Relaxed structures: ZnSe/Zn0.8125Cd0.1875S0.0625Se0.9375 on ZnSe(110)

Each layer is strained to the substrate's lattice, and an alloy is one quasirandom cell.

Bulk Zn0.8125Cd0.1875S0.0625Se0.9375, strained in its (110) plane (3 Cd, 1 S, 15 Se and 13 Zn atoms), relaxed in r2SCAN+rVV10:
32
Lattice="7.9861 0 0 0 11.294 0 0 0 8.1651" pbc="T T T"
Se 6.09 4.234 0.908
Se 5.992 9.962 0.907
Zn 0.035 0.005 0.983
Zn 3.959 0.008 0.985
S 1.887 4.094 1.019
Zn 0.104 5.595 0.981
Cd 3.89 5.619 0.98
Se 1.997 9.843 1.014
Zn 1.97 2.846 3.019
Se 0.117 6.926 3.046
Se 0.102 1.297 3.056
Se 3.875 1.322 3.051
Cd 5.993 2.827 3.089
Zn 1.972 8.505 3.083
Cd 6.029 8.505 3.069
Se 3.891 7.033 3.163
Zn 0.036 0.035 5.134
Zn 3.946 0.039 5.14
Se 1.997 4.181 5.117
Zn 3.949 5.648 5.147
Zn 0.046 5.652 5.139
Se 1.981 9.881 5.11
Se 5.989 4.321 5.221
Se 5.994 10 5.208
Se 3.983 7.161 7.047
Se 0.025 1.413 7.142
Zn 6.008 2.8 7.126
Zn 1.974 8.516 7.125
Zn 6.023 8.492 7.127
Se 3.971 1.444 7.157
Zn 1.978 2.857 7.196
Se 0.029 7.055 7.156

A superlattice of the two layers (6 Cd, 2 S, 62 Se and 58 Zn atoms), relaxed in r2SCAN:
128
Lattice="7.9861 0 0 0 11.294 0 0 0 32.3023" pbc="T T T"
Zn 3.985 0.012 0.964
Zn 7.971 0.013 0.976
Se 1.986 4.247 0.968
Se 5.979 4.242 1
Zn 3.986 5.655 1
Zn 7.971 5.657 0.965
Se 1.984 9.899 0.978
Se 5.979 9.891 0.992
Se 0.006 1.418 2.978
Se 3.997 1.417 2.972
Zn 2.002 2.831 2.969
Zn 5.996 2.827 2.986
Se 0.005 7.062 2.972
Se 3.996 7.07 2.99
Zn 1.998 8.479 2.972
Zn 5.997 8.477 2.983
Zn 0.019 0.008 4.979
Zn 4.008 0.008 4.977
Se 2.013 4.238 4.975
Se 6.005 4.244 4.978
Zn 0.019 5.653 4.978
Zn 4.008 5.652 4.981
Se 2.012 9.89 4.973
Se 6.006 9.893 4.977
Se 0.023 1.42 6.973
Se 4.013 1.419 6.976
Zn 2.019 2.833 6.98
Zn 6.012 2.829 6.969
Se 0.023 7.066 6.976
Se 4.014 7.069 6.969
Zn 2.018 8.48 6.97
Zn 6.013 8.478 6.97
Zn 0.03 0.008 8.97
Zn 4.017 0.006 8.976
Se 2.022 4.24 8.984
Se 6.015 4.246 8.96
Zn 0.029 5.655 8.976
Zn 4.017 5.653 8.96
Se 2.021 9.886 8.973
Se 6.017 9.892 8.966
Se 4.016 7.066 10.946
Se 0.025 1.432 10.959
Se 4.017 1.42 10.979
Zn 2.026 2.837 10.995
Zn 6.012 2.835 10.954
Se 0.023 7.061 10.984
Zn 2.02 8.475 10.975
Zn 6.015 8.477 10.961
Zn 0.021 0.016 12.946
Zn 4.013 5.649 12.935
Se 6.014 9.903 12.946
Zn 4.01 0.019 12.991
Se 2.015 4.238 13.013
Se 6.008 4.237 12.953
Zn 0.021 5.653 12.991
Se 2.009 9.908 12.957
Zn 6.011 2.786 14.923
Se 3.992 7.15 14.851
Zn 6.026 8.484 14.938
Se 0.021 1.39 14.965
Se 3.976 1.431 14.996
Zn 1.975 2.842 15.037
Se 0.028 7.05 15.006
Zn 1.979 8.511 14.956
Se 6.084 4.227 16.868
Se 5.988 9.958 16.878
Zn 0.034 0 16.978
Zn 3.956 0.003 16.987
S 1.882 4.085 17.02
Zn 0.097 5.587 16.985
Cd 3.884 5.615 16.956
Se 1.995 9.835 17.01
Se 3.87 1.314 19.049
Zn 1.964 2.834 19.01
Se 0.105 6.92 19.043
Cd 6.019 8.502 19.04
Se 0.09 1.29 19.051
Cd 5.983 2.829 19.06
Se 3.886 7.02 19.146
Zn 1.968 8.488 19.068
Zn 0.026 0.019 21.128
Zn 3.933 0.024 21.132
Se 1.986 4.178 21.1
Zn 0.034 5.647 21.133
Zn 3.938 5.643 21.139
Se 1.971 9.866 21.097
Se 5.978 4.313 21.203
Se 5.981 9.986 21.189
Se 3.974 7.146 23.047
Se 0.013 1.408 23.127
Se 3.957 1.437 23.137
Zn 5.995 2.792 23.11
Se 0.018 7.05 23.141
Zn 1.969 8.505 23.112
Zn 6.013 8.483 23.108
Zn 1.968 2.852 23.169
Zn 3.95 0.001 25.123
Se 6.076 4.217 25.067
Zn 0.085 5.586 25.123
Se 5.981 9.952 25.055
Zn 0.025 11.292 25.129
S 1.877 4.092 25.154
Cd 3.885 5.62 25.162
Se 1.987 9.836 25.163
Zn 1.954 2.829 27.137
Se 0.085 1.276 27.213
Se 3.86 1.308 27.189
Se 0.099 6.924 27.179
Zn 1.958 8.497 27.232
Cd 6.014 8.505 27.224
Cd 5.978 2.816 27.258
Se 3.877 7.031 27.35
Se 1.973 4.176 29.216
Zn 0.019 0.013 29.297
Zn 3.925 0.014 29.267
Zn 0.025 5.649 29.268
Zn 3.918 5.646 29.338
Se 1.967 9.85 29.274
Se 5.966 4.326 29.381
Se 5.968 9.98 29.378
Se 3.967 1.428 31.267
Se 7.972 1.434 31.284
Zn 1.977 2.838 31.268
Zn 5.968 2.834 31.305
Se 3.965 7.072 31.315
Se 7.971 7.069 31.263
Zn 1.974 8.478 31.295
Zn 5.968 8.477 31.298
